Relaxed structures: I41/amd Sn(101) on Cmcm Zr3AlN(001)

4 cells of Sn(101) on 4 of Zr3AlN(001), with [10-1] along [100]; the film is strained by +1.1% and −1.2% in the plane and +0.3% along its normal. The learned potential PET-MAD placed the film on the substrate, for up to three pairs of terminations. DFT then relaxed up to 6 Å on each side of the interface, with the rest of the substrate held and the rest of the film rigid, and the same atoms of each slab alone.

The interface (Al12N12Sn40Zr36), relaxed in r2SCAN+rVV10:
100
Lattice="-6.7223 0 0 0 -11.5269 0 0 0 40.32" pbc="T T F"
Al -3.362 -8.665 7.385
Al 0 -8.665 7.385
Al -5.042 -2.901 7.385
Al -1.681 -2.901 7.385
Zr -5.045 -6.263 7.597
Zr -1.684 -6.263 7.597
Zr -3.365 -0.499 7.597
Zr -0.004 -0.499 7.597
Zr -5.044 -10.049 9.328
Zr -1.683 -10.049 9.328
Zr -3.364 -4.286 9.328
Zr -0.002 -4.286 9.328
N -5.045 -5.781 9.732
N -1.683 -5.781 9.732
N -3.364 -0.018 9.732
N -0.003 -0.018 9.732
Zr -3.363 -7.239 10.09
Zr -0.002 -7.239 10.09
Zr -5.044 -1.475 10.09
Zr -1.683 -1.475 10.09
Zr -3.361 -10.998 11.94
Zr 0 -10.998 11.94
Zr -5.042 -5.234 11.94
Zr -1.681 -5.234 11.94
Al -5.042 -8.679 11.958
Al -1.681 -8.679 11.958
Al -3.361 -2.915 11.958
Al 0 -2.915 11.958
Zr -3.361 -7.226 13.8
Zr 0 -7.226 13.8
Zr -5.042 -1.463 13.8
Zr -1.681 -1.463 13.8
N -5.042 -5.763 14.182
N -1.681 -5.763 14.182
N -3.361 0 14.182
N 0 0 14.182
Zr -5.042 -10.062 14.586
Zr -1.679 -10.065 14.574
Zr -6.721 -4.297 14.586
Zr -3.363 -4.298 14.579
Zr -5.037 -6.301 16.4
Zr -1.689 -6.28 16.399
Zr -3.359 -0.525 16.403
Zr -0.004 -0.537 16.405
Al -3.344 -8.656 16.484
Al -0.013 -8.652 16.491
Al -5.032 -2.89 16.51
Al -1.691 -2.895 16.495
Zr -5.034 -10.112 18.404
Zr -0.004 -4.353 18.436
Zr -1.674 -10.102 18.481
Zr -3.369 -4.351 18.493
N -5.073 -5.791 18.559
N -1.678 -5.788 18.572
N -6.695 -0.024 18.567
N -3.37 -0.022 18.577
Zr -3.359 -7.203 19.004
Zr -0.022 -7.21 19.03
Zr -1.695 -1.422 19.025
Zr -5.037 -1.433 19.076
Sn -5.002 -8.64 21.108
Sn -0.15 -2.874 21.136
Sn -1.768 -8.448 21.229
Sn -3.29 -2.75 21.223
Sn -1.186 -11.336 21.511
Sn -3.752 -5.622 21.512
Sn -6.69 -5.747 21.689
Sn -4.921 -11.489 21.793
Sn -2.813 -11.447 23.921
Sn -6.112 -2.802 23.997
Sn -5.499 -8.534 24.063
Sn -2.656 -5.657 24.115
Sn -2.502 -8.561 24.171
Sn -3.174 -2.796 24.333
Sn -6.448 -11.366 24.476
Sn -6.491 -5.717 24.588
Sn -4.248 -11.455 26.651
Sn -0.887 -8.574 26.651
Sn -4.248 -5.692 26.651
Sn -0.887 -2.81 26.651
Sn -1.321 -11.456 27.43
Sn -4.682 -8.574 27.43
Sn -1.321 -5.692 27.43
Sn -4.682 -2.81 27.43
Sn -5.777 -11.457 29.462
Sn -2.416 -8.575 29.462
Sn -5.777 -5.693 29.462
Sn -2.416 -2.812 29.462
Sn -2.846 -11.454 30.246
Sn -6.207 -8.573 30.246
Sn -2.846 -5.691 30.246
Sn -6.207 -2.809 30.246
Sn -0.475 -11.461 32.2
Sn -3.836 -8.579 32.2
Sn -0.475 -5.697 32.2
Sn -3.836 -2.816 32.2
Sn -4.326 -11.459 32.924
Sn -0.965 -8.577 32.924
Sn -4.326 -5.695 32.924
Sn -0.965 -2.814 32.924

The strained slab of I41/amd Sn(101) alone (Sn40), relaxed in r2SCAN+rVV10:
40
Lattice="-6.7223 0 0 0 -11.5269 0 0 0 25.6" pbc="T T F"
Sn -1.187 -11.41 6.78
Sn -4.343 -8.557 7.321
Sn -4.361 -2.739 7.27
Sn -1.014 -5.644 7.354
Sn -1.44 -8.581 7.713
Sn -4.833 -5.648 7.696
Sn -1.458 -2.71 7.729
Sn -5.108 -11.414 7.807
Sn -2.622 -11.413 9.531
Sn -6.083 -8.547 9.828
Sn -2.774 -5.649 9.833
Sn -6.061 -2.747 9.81
Sn -3.075 -8.579 10.423
Sn -6.457 -5.644 10.386
Sn -3.073 -2.719 10.429
Sn -6.458 -11.415 10.547
Sn -4.215 -11.414 12.549
Sn -0.854 -8.532 12.549
Sn -4.215 -5.65 12.549
Sn -0.854 -2.769 12.549
Sn -1.287 -11.414 13.329
Sn -4.648 -8.532 13.329
Sn -1.287 -5.651 13.329
Sn -4.648 -2.769 13.329
Sn -5.744 -11.415 15.36
Sn -2.382 -8.533 15.36
Sn -5.744 -5.652 15.36
Sn -2.382 -2.77 15.36
Sn -2.812 -11.413 16.145
Sn -6.173 -8.531 16.145
Sn -2.812 -5.649 16.145
Sn -6.173 -2.767 16.145
Sn -0.441 -11.419 18.098
Sn -3.802 -8.537 18.098
Sn -0.441 -5.656 18.098
Sn -3.802 -2.774 18.098
Sn -4.292 -11.417 18.823
Sn -0.931 -8.535 18.823
Sn -4.292 -5.654 18.823
Sn -0.931 -2.772 18.823

The interface (Al12N12Sn40Zr36), relaxed in r2SCAN+rVV10:
100
Lattice="-6.7223 0 0 0 -11.5269 0 0 0 38.4" pbc="T T F"
Zr -3.362 -7.25 6.525
Zr -0.001 -7.25 6.525
Zr -5.043 -1.487 6.525
Zr -1.681 -1.487 6.525
N -5.047 -5.873 6.757
N -1.686 -5.873 6.757
N -3.367 -0.11 6.757
N -0.006 -0.11 6.757
Zr -5.045 -10.139 7.209
Zr -1.683 -10.139 7.209
Zr -3.364 -4.376 7.209
Zr -0.003 -4.376 7.209
Al -6.721 -8.652 9.028
Al -3.359 -8.652 9.028
Al -5.04 -2.889 9.028
Al -1.679 -2.889 9.028
Zr -5.041 -6.316 9.084
Zr -1.68 -6.316 9.084
Zr -6.721 -0.553 9.084
Zr -3.36 -0.553 9.084
Zr -5.043 -10.065 10.914
Zr -1.682 -10.065 10.914
Zr -3.362 -4.301 10.914
Zr -0.001 -4.301 10.914
N -5.042 -5.763 11.301
N -1.681 -5.763 11.301
N -3.361 0 11.301
N 0 0 11.301
Zr -3.361 -7.226 11.682
Zr 0 -7.226 11.682
Zr -5.042 -1.463 11.682
Zr -1.681 -1.463 11.682
Zr -3.352 -10.994 13.532
Zr -0.006 -11.003 13.534
Al -5.048 -8.668 13.534
Zr -5.05 -5.238 13.536
Zr -1.672 -5.244 13.534
Al -3.354 -2.908 13.53
Al -1.675 -8.674 13.551
Al -0.004 -2.914 13.55
Zr -3.367 -7.224 15.423
Zr 0 -7.209 15.436
Zr -5.032 -1.451 15.415
Zr -1.677 -1.437 15.421
N -5.051 -5.779 15.772
N -1.678 -5.78 15.769
N -6.721 -0.013 15.777
N -3.348 -0.006 15.765
Zr -5.042 -10.063 16.088
Zr -3.356 -4.303 16.078
Zr -1.666 -10.021 16.18
Zr -0.009 -4.26 16.189
Al -4.923 -2.879 17.932
Al -1.806 -2.847 17.943
Al -6.583 -8.63 17.987
Al -3.475 -8.649 17.973
Zr -1.713 -6.265 17.995
Zr -5.039 -6.16 18.02
Zr -6.686 -0.502 18.014
Zr -3.354 -0.384 18.021
Sn -0.059 -4.197 19.735
Sn -1.609 -10.028 19.77
Sn -5.024 -10.115 20.017
Sn -3.349 -4.372 19.957
Sn -0.191 -7.19 20.442
Sn -4.778 -1.6 20.392
Sn -3.503 -7.353 20.48
Sn -1.529 -1.492 20.477
Sn -1.894 -10.15 22.858
Sn -2.444 -4.475 22.927
Sn -5.699 -10.27 23.12
Sn -5.76 -7.307 23.093
Sn -5.325 -1.687 23.193
Sn -2.426 -1.507 23.333
Sn -2.827 -7.379 23.473
Sn -6.28 -4.455 23.548
Sn -3.947 -10.237 25.62
Sn -0.586 -7.356 25.62
Sn -3.947 -4.474 25.62
Sn -0.586 -1.592 25.62
Sn -1.02 -10.238 26.4
Sn -4.381 -7.356 26.4
Sn -1.02 -4.474 26.4
Sn -4.381 -1.592 26.4
Sn -5.476 -10.239 28.432
Sn -2.115 -7.357 28.432
Sn -5.476 -4.475 28.432
Sn -2.115 -1.593 28.432
Sn -2.545 -10.236 29.216
Sn -5.906 -7.354 29.216
Sn -2.545 -4.473 29.216
Sn -5.906 -1.591 29.216
Sn -0.174 -10.243 31.169
Sn -3.535 -7.361 31.169
Sn -0.174 -4.479 31.169
Sn -3.535 -1.598 31.169
Sn -4.025 -10.241 31.894
Sn -0.663 -7.359 31.894
Sn -4.025 -4.477 31.894
Sn -0.663 -1.596 31.894
